Relaxed point defects in LiRb7Si8 (Pa-3)

Each is one defect in a periodic cell, named by the atoms that it adds and removes. Nearby atoms may have rearranged, and its site needn't be the most stable one. Unless it was free, the lattice is the bulk crystal's, which may come from another functional.

Rb in place of one Si atom (Li4Rb29Si31, charge +2, atomic moments summing to 0.3 μB), relaxed in r2SCAN:
64
Lattice="12.9417 0 0 0 12.9417 0 0 0 12.9417" pbc="T T T"
Li 12.724 12.73 0.015
Li 6.395 6.561 0.059
Si 1.474 1.677 0.407
Rb 9.93 2.397 0.571
Rb 7.062 12.469 0.57
Rb 9.302 8.789 0.711
Si 3.914 7.626 0.755
Si 5.761 9.167 0.982
Si 2.496 2.459 2.283
Si 0.853 0.639 2.373
Rb 5.943 3.632 2.5
Si 5.578 7.288 2.517
Rb 0.587 9.867 2.523
Si 4.022 9.1 2.613
Rb 10.502 12.2 2.973
Rb 8.891 5.806 3.058
Rb 2.523 5.984 3.647
Rb 4.018 12.439 3.553
Si 7.382 0.667 3.95
Si 9.066 2.362 3.977
Si 12.054 7.073 4.042
Rb 12.464 3.496 4.055
Si 10.459 8.855 4.075
Rb 7.062 10.01 4.223
Si 7.259 2.504 5.524
Si 12.255 8.893 5.651
Si 8.98 0.795 5.781
Rb 3.56 2.487 5.834
Si 10.448 7.275 5.863
Rb 2.939 8.913 5.993
Rb 12.733 12.708 6.137
Li 6.466 0.047 6.49
Rb 6.647 6.637 6.532
Li 0.028 6.393 6.562
Rb 10.076 3.914 7.092
Si 3.955 12.083 7.074
Rb 9.412 10.428 7.161
Si 2.538 5.544 7.282
Si 0.754 3.888 7.475
Si 5.753 10.52 7.504
Rb 5.946 3.211 8.656
Rb 0.512 9.329 8.983
Si 3.865 10.629 8.968
Si 5.433 12.43 8.981
Si 2.535 3.961 9.067
Si 0.909 5.712 9.098
Rb 8.802 0.549 9.447
Rb 1.891 0.563 9.374
Rb 10.443 6.968 9.44
Rb 4.043 7.218 9.953
Si 8.822 3.998 10.51
Si 7.312 5.85 10.523
Si 11.882 12.132 10.488
Rb 12.256 2.926 10.558
Rb 6.93 9.504 10.578
Si 10.34 10.325 10.567
Rb 4.542 1.556 11.611
Si 7.014 3.993 12.076
Si 12.139 10.342 12.13
Si 10.311 11.932 12.323
Rb 3.18 4.626 12.435
Si 8.883 5.527 12.35
Rb 2.825 10.671 12.399
Rb 12.659 6.839 12.925

Rb in place of one Si atom (Li4Rb29Si31, charge -2, atomic moments summing to 0.4 μB), relaxed in r2SCAN:
64
Lattice="12.9417 0 0 0 12.9417 0 0 0 12.9417" pbc="T T T"
Li 6.52 6.508 0.057
Rb 12.766 6.201 0.211
Rb 7.109 12.73 0.505
Rb 10.067 2.519 0.615
Rb 9.457 8.877 0.651
Si 0.673 2.542 0.815
Si 4.089 7.322 0.788
Si 5.85 8.999 0.994
Si 0.927 0.656 2.348
Si 2.52 2.461 2.38
Rb 5.871 3.522 2.463
Si 4.032 8.949 2.522
Rb 0.563 10.031 2.476
Si 5.647 7.179 2.627
Rb 10.547 12.386 2.927
Rb 8.934 5.813 2.983
Rb 2.432 5.856 3.537
Rb 3.967 12.393 3.463
Rb 12.46 3.508 3.978
Si 12.024 7.17 4.026
Si 7.359 0.694 4.084
Si 8.99 2.43 4.063
Si 10.429 8.948 4.062
Rb 7.036 10.035 4.146
Si 12.212 8.977 5.64
Si 7.216 2.537 5.664
Rb 3.574 2.5 5.752
Si 10.405 7.355 5.841
Si 9 0.887 5.88
Rb 2.913 8.895 5.864
Rb 12.844 0.013 5.98
Li 6.471 0.025 6.527
Rb 6.542 6.461 6.487
Li 12.936 6.468 6.501
Si 3.996 11.981 6.998
Rb 10.089 3.999 7.104
Rb 9.421 10.532 7.134
Si 2.507 5.634 7.169
Si 0.75 3.973 7.377
Si 5.772 10.406 7.425
Rb 0.513 9.435 8.908
Si 3.897 10.533 8.905
Si 5.458 12.316 8.938
Rb 5.87 2.953 8.994
Si 2.518 4.072 8.973
Si 0.892 5.81 8.995
Rb 2.03 0.646 9.224
Rb 8.813 0.607 9.52
Rb 10.514 7.094 9.462
Rb 4.087 7.094 9.95
Rb 12.333 2.986 10.546
Si 8.926 4.056 10.491
Si 7.361 5.86 10.452
Si 10.41 10.467 10.507
Si 12.001 12.255 10.467
Rb 6.981 9.534 10.591
Si 7.15 4.046 12.081
Si 12.21 10.434 12.081
Si 8.982 5.655 12.257
Rb 2.783 10.078 12.278
Si 10.417 12.048 12.294
Rb 3.43 4.214 12.402
Rb 3.335 0.605 12.514
Li 12.856 0.063 12.939

Li in place of one Si atom (Li5Rb28Si31, charge +3), relaxed in r2SCAN:
64
Lattice="12.9417 0 0 0 12.9417 0 0 0 12.9417" pbc="T T T"
Rb 12.877 6.817 0.084
Rb 6.695 12.741 0.126
Li 11.877 0.391 0.564
Rb 9.779 2.628 0.563
Si 4.031 7.332 0.702
Rb 9.421 8.903 0.679
Si 0.65 2.431 0.833
Si 5.823 8.988 0.899
Si 2.607 1.982 1.937
Rb 5.972 3.588 2.424
Si 0.77 0.691 2.453
Si 5.637 7.186 2.519
Si 4.019 8.943 2.464
Rb 0.703 9.996 2.739
Rb 8.937 5.874 2.938
Rb 10.374 12.148 3.096
Rb 2.515 5.862 3.504
Rb 4.146 12.219 3.641
Si 7.369 0.667 3.966
Si 8.997 2.408 3.965
Si 12.14 7.156 3.971
Si 10.495 8.868 4.038
Rb 12.249 3.643 4.116
Rb 7.1 9.923 4.108
Si 7.228 2.497 5.57
Si 12.254 8.916 5.662
Si 8.999 0.848 5.779
Rb 3.657 2.405 5.815
Si 10.495 7.241 5.772
Rb 3.041 8.85 5.915
Rb 12.709 0.069 6.503
Li 0.08 6.435 6.453
Rb 6.592 6.423 6.476
Li 6.558 12.922 6.505
Rb 10.005 3.996 7.091
Si 2.591 5.524 7.054
Rb 9.433 10.402 7.125
Si 4.091 12.018 7.13
Si 0.78 3.905 7.323
Si 5.869 10.394 7.415
Rb 5.961 2.964 8.897
Si 2.575 4.015 8.894
Si 0.996 5.791 8.875
Rb 0.726 9.433 8.885
Si 4.061 10.491 8.958
Si 5.663 12.261 8.989
Rb 10.598 7.075 9.326
Rb 8.958 0.667 9.396
Rb 2.442 0.678 9.569
Rb 4.155 7.07 9.861
Si 8.949 4.073 10.439
Si 7.418 5.89 10.352
Rb 12.327 3.231 10.478
Rb 7.233 9.46 10.521
Si 10.932 10.567 10.587
Si 12.152 12.614 10.873
Si 7.154 4.129 12.004
Rb 3.58 4.184 12.217
Si 9.022 5.705 12.18
Rb 3.049 10.22 12.236
Si 10.227 12.045 12.28
Si 12.336 10.823 12.518
Li 1.117 12.864 12.701
Li 6.524 6.548 12.906

Li in place of one Si atom (Li5Rb28Si31, charge -3), relaxed in r2SCAN:
64
Lattice="12.9417 0 0 0 12.9417 0 0 0 12.9417" pbc="T T T"
Li 0.034 0.046 0.025
Li 6.498 6.442 0.021
Rb 12.923 6.227 0.127
Rb 10.015 2.471 0.633
Rb 9.452 8.956 0.576
Li 2.647 0.911 0.688
Si 4.007 7.244 0.736
Si 0.614 2.572 0.947
Si 5.822 8.865 0.909
Rb 5.793 3.436 2.449
Rb 0.578 10.071 2.411
Si 0.797 0.705 2.546
Si 4.029 8.888 2.459
Si 2.374 2.526 2.597
Si 5.593 7.081 2.569
Rb 8.935 5.861 2.898
Rb 10.477 12.432 2.923
Rb 3.976 12.39 3.441
Rb 2.393 5.847 3.548
Rb 7.05 10.054 3.925
Rb 12.321 3.566 4.049
Si 12.046 7.212 3.983
Si 10.444 8.977 4.008
Si 7.364 0.717 4.067
Si 8.912 2.52 4.075
Si 12.202 9.008 5.614
Si 7.146 2.529 5.685
Si 10.403 7.372 5.775
Rb 2.886 8.897 5.789
Si 8.998 0.955 5.868
Rb 3.504 2.451 5.872
Rb 12.94 0.123 6.231
Rb 6.432 6.494 6.436
Li 12.919 6.506 6.488
Li 6.476 12.927 6.451
Si 3.997 11.957 7.043
Rb 10.008 4.072 7.108
Rb 9.388 10.552 7.059
Si 2.467 5.656 7.178
Si 5.791 10.323 7.186
Si 0.677 4.025 7.374
Si 4.062 10.375 8.832
Si 5.649 12.132 8.83
Si 2.47 4.046 8.942
Rb 0.613 9.461 8.892
Rb 5.845 2.864 9.043
Si 0.874 5.819 9.016
Rb 10.545 7.124 9.412
Rb 8.905 0.611 9.461
Rb 2.487 0.524 9.861
Rb 4.036 7.014 10.057
Si 7.394 5.811 10.39
Si 10.427 10.487 10.439
Si 12.062 12.241 10.401
Si 8.982 4.029 10.491
Rb 7.041 9.419 10.503
Rb 12.421 2.903 10.571
Si 12.252 10.427 11.993
Si 7.206 4.052 12.076
Si 9.019 5.689 12.198
Si 10.472 12.068 12.233
Rb 2.989 10.379 12.297
Rb 3.496 3.931 12.415
Rb 6.538 0.034 12.882

Li in place of one Si atom (Li5Rb28Si31, charge +2, atomic moments summing to 0.3 μB), relaxed in r2SCAN:
64
Lattice="12.9417 0 0 0 12.9417 0 0 0 12.9417" pbc="T T T"
Rb 12.886 6.692 0.112
Rb 6.73 12.792 0.181
Li 11.939 0.389 0.569
Rb 9.85 2.65 0.563
Si 4.041 7.334 0.69
Rb 9.456 8.901 0.668
Si 0.683 2.51 0.826
Si 5.831 8.984 0.915
Si 2.633 1.992 1.907
Rb 5.965 3.572 2.409
Si 0.881 0.642 2.503
Si 5.639 7.163 2.515
Si 4.024 8.918 2.477
Rb 0.681 9.985 2.685
Rb 8.932 5.871 2.947
Rb 10.411 12.185 3.102
Rb 2.492 5.822 3.461
Rb 4.105 12.22 3.622
Si 7.35 0.67 3.975
Si 8.982 2.413 3.976
Rb 12.312 3.572 4.014
Si 12.107 7.147 3.978
Si 10.481 8.884 4.045
Rb 7.085 9.927 4.119
Si 7.205 2.503 5.571
Si 12.248 8.92 5.653
Si 8.978 0.854 5.786
Rb 3.611 2.388 5.767
Si 10.473 7.262 5.784
Rb 3.009 8.857 5.921
Rb 12.761 0.087 6.411
Li 0.068 6.431 6.429
Rb 6.582 6.389 6.487
Li 6.53 12.923 6.51
Si 2.595 5.525 7.028
Rb 10.044 3.992 7.062
Rb 9.434 10.425 7.135
Si 4.068 12.022 7.146
Si 0.772 3.919 7.298
Si 5.848 10.397 7.433
Rb 5.958 2.948 8.897
Si 2.576 4.01 8.86
Si 1.002 5.797 8.85
Rb 0.677 9.468 8.914
Si 4.036 10.494 8.975
Si 5.639 12.262 9.005
Rb 10.6 7.085 9.342
Rb 8.967 0.653 9.412
Rb 2.406 0.675 9.621
Rb 4.136 7.076 9.864
Si 8.962 4.077 10.423
Si 7.407 5.878 10.355
Rb 12.366 3.207 10.492
Rb 7.231 9.474 10.541
Si 10.87 10.578 10.577
Si 12.121 12.611 10.856
Si 7.174 4.1 11.998
Rb 3.573 4.164 12.204
Si 9.015 5.701 12.175
Rb 3.033 10.276 12.292
Si 10.23 12.052 12.306
Si 12.32 10.792 12.481
Li 1.175 0.049 12.829
Li 6.525 6.533 12.908

Si in place of one Rb atom (Li4Rb27Si33, charge +1), relaxed in r2SCAN:
64
Lattice="12.9417 0 0 0 12.9417 0 0 0 12.9417" pbc="T T T"
Li 6.461 6.495 0.056
Rb 9.983 2.553 0.611
Rb 9.335 8.93 0.63
Si 2.385 0.921 0.762
Si 3.875 7.341 0.755
Si 0.603 2.509 0.914
Si 5.703 8.954 0.919
Si 0.792 0.588 2.497
Rb 5.903 3.59 2.502
Si 5.527 7.138 2.542
Si 3.945 8.923 2.534
Rb 0.556 9.854 2.469
Si 2.421 2.433 2.555
Rb 8.996 5.819 2.945
Rb 10.374 12.303 2.932
Si 0.14 2.75 3.258
Rb 2.299 5.859 3.665
Rb 4.031 12.213 3.675
Si 8.849 2.345 3.877
Si 7.21 0.629 3.987
Si 12.019 7.15 4.038
Si 10.469 8.969 4.009
Rb 7.05 9.893 4.113
Si 7.185 2.499 5.585
Si 12.234 9.006 5.621
Si 8.918 0.82 5.714
Si 10.389 7.424 5.815
Rb 3.583 2.488 5.983
Rb 2.971 8.887 5.964
Rb 12.744 0.217 6.427
Rb 10.446 3.956 6.377
Li 0.028 6.491 6.502
Li 6.443 12.94 6.504
Rb 6.665 6.339 6.622
Rb 9.379 10.518 7.092
Si 3.944 12.091 7.212
Si 2.586 5.61 7.264
Si 0.796 3.977 7.409
Si 5.755 10.478 7.417
Rb 5.905 2.986 8.933
Rb 0.567 9.471 8.901
Si 0.901 5.822 9.011
Si 3.978 10.526 9.004
Si 5.57 12.308 9.021
Si 2.507 4.05 9.066
Rb 8.904 0.687 9.325
Rb 10.446 7.019 9.334
Rb 2.386 0.63 9.916
Rb 4.037 7.153 10.032
Rb 12.241 3.027 10.396
Si 8.896 4.059 10.436
Si 7.301 5.827 10.502
Rb 7.048 9.43 10.52
Si 10.458 10.502 10.498
Si 12.008 12.306 10.452
Si 7.179 4 12.106
Si 12.207 10.498 12.104
Si 8.986 5.63 12.243
Rb 3.615 4.135 12.347
Rb 2.932 10.455 12.348
Si 10.38 12.118 12.259
Rb 12.846 6.663 12.842
Rb 6.708 12.914 12.932
Li 12.79 12.904 12.866

Si in place of one Rb atom (Li4Rb27Si33, charge +3), relaxed in r2SCAN:
64
Lattice="12.9417 0 0 0 12.9417 0 0 0 12.9417" pbc="T T T"
Li 6.627 6.339 0.213
Rb 12.88 6.202 0.29
Rb 6.857 0.154 0.352
Si 2.594 0.904 0.609
Rb 9.536 8.919 0.59
Rb 10.181 2.443 0.654
Si 0.807 2.524 0.809
Si 3.961 7.071 0.853
Si 5.905 8.865 1.127
Rb 0.32 9.984 2.246
Si 3.894 8.904 2.263
Si 0.931 0.644 2.379
Si 2.529 2.419 2.46
Rb 5.9 3.434 2.538
Si 5.582 6.997 2.555
Rb 10.498 12.232 2.915
Rb 8.832 5.753 3.214
Rb 4.14 12.309 3.336
Rb 2.451 5.725 3.753
Si 7.436 0.498 3.968
Si 8.986 2.31 3.974
Rb 12.373 3.454 3.961
Si 12.059 7.199 4.022
Si 10.333 8.848 3.994
Rb 6.88 9.51 4.645
Rb 2.216 9.464 5.148
Si 7.216 2.339 5.56
Si 12.022 9.033 5.647
Si 9.038 0.752 5.777
Si 10.378 7.297 5.807
Rb 3.607 2.191 5.879
Li 6.531 12.923 6.323
Li 12.845 6.646 6.499
Si 4.506 7.225 6.498
Rb 12.485 12.753 6.547
Rb 10.073 3.991 6.989
Si 4.044 11.59 7.027
Si 1.121 4.354 7.075
Rb 9.371 10.412 7.082
Si 2.531 6.274 7.33
Si 4.683 9.281 7.539
Si 6.135 11.058 8.022
Rb 6.29 4.551 8.05
Si 2.736 4.304 8.771
Rb 0.731 9.556 8.877
Si 1.005 5.953 9.06
Si 4.054 10.678 9.261
Rb 8.626 0.722 9.403
Rb 10.552 7.211 9.45
Rb 2.533 0.754 9.93
Rb 4.142 7.198 10.313
Si 10.473 10.632 10.333
Rb 12.439 3.083 10.393
Si 12.024 12.431 10.356
Si 9.041 4.129 10.557
Si 7.525 6.023 10.8
Rb 7.211 9.497 10.761
Si 12.231 10.574 11.934
Si 7.261 3.964 12.072
Rb 3.701 3.898 12.236
Si 10.406 12.147 12.18
Si 9.167 5.564 12.46
Rb 2.8 10.557 12.466
Li 0.008 0.081 12.846

Si in place of one Rb atom (Li4Rb27Si33, charge -1), relaxed in r2SCAN:
64
Lattice="12.9417 0 0 0 12.9417 0 0 0 12.9417" pbc="T T T"
Li 6.504 6.456 0.045
Li 12.863 0.13 0.146
Rb 10.015 2.578 0.61
Si 0.955 2.783 0.563
Si 2.528 0.925 0.672
Si 3.939 7.267 0.745
Rb 9.425 8.904 0.672
Si 5.735 8.899 0.988
Si 12.795 2.07 2.51
Rb 5.768 3.432 2.452
Si 5.571 7.014 2.54
Rb 0.545 9.716 2.508
Si 1.243 0.161 2.581
Si 2.286 2.364 2.587
Si 3.968 8.77 2.594
Rb 9.009 5.767 2.92
Rb 10.439 12.361 2.993
Rb 2.111 5.68 3.567
Rb 4.176 12.121 3.634
Si 8.805 2.412 3.955
Si 7.245 0.617 4.055
Si 11.9 7.137 4.111
Si 10.415 9.005 4.054
Rb 7.051 9.845 4.16
Si 7.066 2.495 5.598
Si 12.127 8.979 5.701
Rb 12.727 0.847 5.806
Si 8.902 0.922 5.805
Si 10.234 7.446 5.841
Rb 3.513 2.433 5.934
Rb 2.843 9.007 5.974
Rb 6.438 6.359 6.466
Li 12.922 6.544 6.5
Li 6.448 0 6.551
Rb 10.212 4.055 6.657
Rb 9.414 10.626 7.15
Si 2.603 5.677 7.173
Si 0.776 4.102 7.337
Si 3.99 12.103 7.294
Si 5.76 10.442 7.474
Rb 5.909 2.963 8.912
Rb 0.546 9.685 8.914
Si 2.511 4.116 8.979
Si 0.955 5.925 8.951
Si 4.006 10.542 9.092
Si 5.642 12.279 9.076
Rb 8.952 0.687 9.431
Rb 10.485 7.149 9.361
Rb 2.384 0.657 10.008
Rb 4.048 7.174 10.031
Rb 12.33 3.053 10.361
Si 8.964 4.105 10.37
Si 7.315 5.822 10.458
Rb 7.087 9.423 10.594
Si 10.46 10.559 10.57
Si 12.002 12.383 10.604
Si 7.262 3.98 12.048
Si 9.019 5.653 12.189
Si 12.22 10.547 12.183
Rb 3.756 4.028 12.258
Si 10.362 12.115 12.377
Rb 2.915 10.517 12.519
Rb 0.158 6.427 12.71
Rb 6.551 0.008 12.897

Si in place of one Rb atom (Li4Rb27Si33, charge -3), relaxed in r2SCAN:
64
Lattice="12.9417 0 0 0 12.9417 0 0 0 12.9417" pbc="T T T"
Rb 6.513 0.035 0.005
Li 6.476 6.444 0.072
Si 3.89 7.425 0.473
Rb 9.351 8.896 0.589
Si 2.563 0.898 0.669
Rb 10.158 2.433 0.738
Si 5.724 8.988 0.824
Si 0.816 2.57 0.863
Si 5.434 7.098 2.335
Si 0.893 0.701 2.434
Si 3.913 8.902 2.36
Rb 0.635 9.999 2.394
Si 2.54 2.424 2.502
Rb 5.922 3.451 2.587
Rb 10.53 12.217 2.958
Rb 8.691 5.865 3.234
Rb 2.48 5.838 3.433
Rb 4.055 12.266 3.5
Si 12.206 7.101 3.812
Si 10.558 8.826 3.915
Si 7.419 0.506 4.002
Si 9 2.302 4.052
Rb 12.407 3.493 4.063
Rb 6.998 9.682 4.139
Si 12.406 8.895 5.44
Si 7.212 2.301 5.628
Si 10.619 7.254 5.669
Si 9.018 0.703 5.828
Rb 3.26 8.635 5.862
Rb 3.599 2.362 6.035
Li -0.001 6.399 6.401
Rb 0.074 12.75 6.585
Li 6.429 12.808 6.556
Rb 9.451 10.336 7.013
Si 3.936 11.98 7.037
Rb 9.991 3.954 7.103
Si 2.317 5.461 7.078
Si 6.663 8.296 7.252
Si 0.621 3.766 7.427
Rb 6 4.984 7.587
Si 5.588 10.275 7.637
Si 0.706 5.701 8.902
Rb 0.419 9.273 8.894
Si 2.433 4.047 8.971
Si 3.647 10.622 8.972
Si 5.431 12.243 9.011
Rb 9.907 7.113 9.209
Rb 8.636 0.671 9.443
Rb 4.098 7.233 9.689
Rb 2.473 0.743 9.953
Rb 12.29 2.924 10.547
Rb 6.993 9.405 10.541
Si 10.422 10.508 10.491
Si 12.038 12.261 10.455
Si 8.93 3.963 10.593
Si 7.179 5.548 10.756
Si 12.187 10.474 12.099
Rb 3.769 4.031 12.222
Si 7.326 3.748 12.347
Rb 2.868 10.564 12.31
Si 10.393 12.113 12.256
Si 8.988 5.529 12.411
Rb 12.874 6.473 12.83
Li 0.011 0.02 12.923

Si in place of one Rb atom (Li4Rb27Si33, charge -5), loosely relaxed in r2SCAN:
64
Lattice="12.9417 0 0 0 12.9417 0 0 0 12.9417" pbc="T T T"
Rb 6.389 0.186 0.034
Li 6.462 6.416 0.127
Si 2.492 0.8 0.487
Rb 12.8 6.079 0.498
Rb 10.184 2.455 0.682
Si 0.65 2.596 0.748
Rb 9.436 8.925 0.692
Si 3.919 7.137 0.859
Si 5.723 8.791 0.98
Si 0.676 0.637 2.406
Rb 5.615 3.483 2.396
Si 2.331 2.395 2.474
Si 3.92 8.822 2.539
Rb 0.493 10.024 2.472
Si 5.511 7.054 2.688
Rb 8.897 5.752 3.006
Rb 10.438 12.476 2.982
Si 12.88 2.851 3.109
Rb 3.762 12.269 3.444
Rb 2.11 5.644 3.664
Si 8.578 2.314 3.781
Si 6.915 0.668 4.043
Si 11.907 7.212 4.024
Si 10.359 9.031 4.133
Rb 6.942 10.045 4.073
Si 7.021 2.605 5.561
Si 8.738 0.903 5.691
Si 12.179 9.008 5.661
Rb 3.433 2.437 5.821
Rb 10.804 3.829 5.753
Rb 12.924 0.486 5.94
Si 10.334 7.384 5.863
Rb 2.931 9.035 5.908
Li 6.397 0.026 6.512
Rb 6.56 6.379 6.528
Li 0.039 6.607 6.539
Rb 9.465 10.64 7.144
Si 2.712 5.822 7.202
Si 4.062 12.051 7.224
Si 0.89 4.211 7.34
Si 5.861 10.405 7.461
Si 2.659 4.179 8.927
Rb 0.64 9.619 8.857
Rb 6.016 2.967 8.955
Si 1.097 5.977 9.029
Si 5.738 12.278 9.018
Si 4.1 10.542 9.059
Rb 9.083 0.693 9.369
Rb 10.566 6.935 9.405
Rb 2.419 0.64 9.896
Rb 4.135 7.19 10.152
Rb 12.428 2.983 10.308
Si 10.48 10.444 10.509
Si 12.067 12.228 10.489
Si 8.973 4.043 10.592
Si 7.381 5.817 10.579
Rb 7.14 9.479 10.654
Si 12.28 10.361 12.075
Si 7.202 3.997 12.194
Rb 3.499 3.96 12.313
Si 10.48 11.998 12.332
Si 8.995 5.635 12.375
Rb 2.953 10.44 12.433
Li 0.102 12.897 12.867

Si in place of one Rb atom (Li4Rb27Si33, charge +2, atomic moments summing to 0.3 μB), relaxed in r2SCAN:
64
Lattice="12.9417 0 0 0 12.9417 0 0 0 12.9417" pbc="T T T"
Rb 12.927 6.236 0.248
Li 6.595 6.384 0.152
Rb 6.82 0.09 0.326
Si 2.621 0.907 0.642
Rb 10.182 2.434 0.632
Rb 9.485 8.917 0.578
Si 0.821 2.523 0.822
Si 3.902 7.198 0.766
Si 5.816 8.904 0.977
Rb 0.361 9.963 2.25
Si 3.932 8.914 2.345
Si 0.945 0.65 2.396
Si 2.54 2.436 2.475
Rb 5.93 3.458 2.518
Si 5.545 7.042 2.462
Rb 10.51 12.225 2.895
Rb 8.811 5.774 3.164
Rb 4.147 12.303 3.349
Rb 2.508 5.765 3.737
Si 7.454 0.509 3.951
Si 9.006 2.321 3.974
Rb 12.388 3.487 3.954
Si 12.066 7.201 4.027
Si 10.335 8.854 3.982
Rb 6.835 9.438 4.621
Rb 2.236 9.363 5.199
Si 7.227 2.34 5.551
Si 12.022 9.041 5.636
Si 9.053 0.755 5.769
Si 10.37 7.305 5.793
Rb 3.605 2.2 5.884
Li 6.543 12.917 6.295
Li 12.837 6.649 6.508
Rb 12.504 12.735 6.53
Si 4.559 7.187 6.626
Rb 10.055 4.017 6.997
Si 4.014 11.586 7.023
Si 1.113 4.356 7.096
Rb 9.341 10.403 7.073
Si 2.536 6.273 7.388
Si 4.711 9.297 7.585
Si 6.123 11.104 8.033
Rb 6.258 4.43 8.129
Si 2.709 4.302 8.81
Rb 0.73 9.561 8.89
Si 0.957 5.947 9.068
Si 4.037 10.742 9.266
Rb 8.64 0.705 9.408
Rb 10.535 7.197 9.465
Rb 2.497 0.782 9.987
Rb 4.144 7.203 10.317
Si 10.477 10.618 10.342
Rb 12.421 3.086 10.414
Si 12.019 12.435 10.376
Si 9.049 4.117 10.521
Rb 7.201 9.434 10.674
Si 7.545 5.971 10.764
Si 12.233 10.563 11.939
Si 7.303 3.951 12.106
Si 10.4 12.142 12.18
Rb 3.732 3.938 12.289
Si 9.184 5.533 12.453
Rb 2.826 10.549 12.487
Li 0.022 0.064 12.863

Si in place of one Rb atom (Li4Rb27Si33, charge -2, atomic moments summing to 0.4 μB), relaxed in r2SCAN:
64
Lattice="12.9417 0 0 0 12.9417 0 0 0 12.9417" pbc="T T T"
Rb 6.537 0.077 0.058
Li 6.487 6.447 0.086
Si 3.903 7.424 0.501
Rb 9.377 8.897 0.583
Si 2.566 0.889 0.67
Rb 10.154 2.433 0.707
Si 0.812 2.555 0.865
Si 5.731 8.991 0.854
Si 0.899 0.688 2.438
Si 5.442 7.093 2.357
Si 3.914 8.898 2.386
Rb 0.615 9.989 2.399
Si 2.541 2.418 2.501
Rb 5.915 3.458 2.585
Rb 10.533 12.219 2.934
Rb 8.742 5.834 3.165
Rb 2.443 5.837 3.417
Rb 4.054 12.26 3.491
Si 12.151 7.114 3.842
Si 10.515 8.849 3.941
Si 7.416 0.486 3.994
Si 8.993 2.288 4.031
Rb 12.4 3.491 4.048
Rb 6.99 9.653 4.148
Si 12.359 8.913 5.469
Si 7.209 2.291 5.609
Si 10.578 7.265 5.698
Si 9.02 0.697 5.814
Rb 3.218 8.643 5.859
Rb 3.562 2.34 6.006
Li 12.928 6.405 6.409
Li 6.427 12.864 6.535
Rb 12.917 12.798 6.557
Rb 9.419 10.342 7.039
Rb 9.988 3.947 7.084
Si 2.326 5.461 7.075
Si 3.897 11.962 7.07
Si 6.57 8.293 7.305
Si 0.621 3.775 7.42
Si 5.693 10.407 7.543
Rb 5.989 4.908 7.615
Si 0.722 5.699 8.903
Rb 0.457 9.286 8.879
Si 2.438 4.03 8.962
Si 3.781 10.551 8.963
Si 5.448 12.264 9.028
Rb 9.986 7.105 9.244
Rb 8.666 0.68 9.44
Rb 4.035 7.133 9.803
Rb 2.47 0.719 9.967
Si 12.053 12.262 10.423
Si 10.441 10.501 10.466
Rb 12.283 2.932 10.551
Si 8.914 3.979 10.563
Rb 7.01 9.437 10.581
Si 7.2 5.602 10.745
Si 12.214 10.468 12.065
Rb 3.753 4.006 12.25
Si 10.42 12.106 12.23
Si 7.315 3.785 12.322
Rb 2.896 10.559 12.316
Si 9.011 5.535 12.388
Rb 12.87 6.473 12.812
Li 0.023 0.017 12.914

Si in place of one Li atom (Li3Rb28Si33, charge -1), relaxed in r2SCAN:
64
Lattice="12.9417 0 0 0 12.9417 0 0 0 12.9417" pbc="T T T"
Rb 9.863 2.367 0.513
Rb 9.448 8.854 0.517
Si 4.013 7.39 0.597
Si 0.915 3.015 0.827
Si 5.806 9.016 0.847
Si 2.247 0.907 0.893
Si 12.785 0.982 1.351
Rb 5.969 3.533 2.412
Si 5.61 7.162 2.417
Si 4.002 8.935 2.412
Rb 0.511 10.26 2.39
Si 2.529 2.643 2.55
Rb 8.965 5.862 2.846
Rb 10.396 12.27 2.962
Si 1.289 0.707 3.195
Rb 2.43 5.945 3.447
Rb 4.245 12.267 3.546
Si 12.088 7.184 3.887
Si 10.457 8.914 3.943
Si 7.375 0.668 3.98
Si 8.925 2.471 4.015
Rb 12.284 3.551 4.013
Rb 7.085 9.897 4.055
Si 12.218 8.963 5.545
Si 7.122 2.471 5.586
Si 10.445 7.299 5.695
Si 8.973 0.896 5.799
Rb 3.446 2.376 5.838
Rb 2.862 9.016 5.829
Rb 6.318 6.255 6.374
Li 12.939 6.462 6.412
Li 6.47 12.924 6.503
Rb 0.047 12.894 6.626
Rb 9.387 10.462 7.013
Rb 9.993 4.009 7.05
Si 2.484 5.569 7.095
Si 3.958 12.126 7.246
Si 0.665 3.964 7.335
Si 5.725 10.446 7.352
Rb 5.834 2.829 8.895
Si 2.469 3.994 8.899
Si 0.891 5.78 8.934
Rb 0.536 9.388 8.883
Si 3.958 10.468 8.958
Si 5.599 12.197 9.043
Rb 10.475 7 9.327
Rb 8.944 0.529 9.38
Rb 4.007 7.077 9.913
Rb 2.37 0.571 10.159
Si 10.392 10.341 10.328
Si 8.921 3.952 10.402
Si 7.296 5.701 10.36
Rb 7.067 9.298 10.412
Si 11.984 12.16 10.394
Rb 12.371 2.891 10.585
Si 7.151 3.91 11.993
Si 12.174 10.351 11.958
Si 8.937 5.554 12.163
Si 10.382 11.923 12.163
Rb 3.666 4.059 12.293
Rb 2.84 10.545 12.364
Rb 0.104 6.607 12.78
Rb 6.715 12.655 12.81
Li 6.492 6.466 12.871
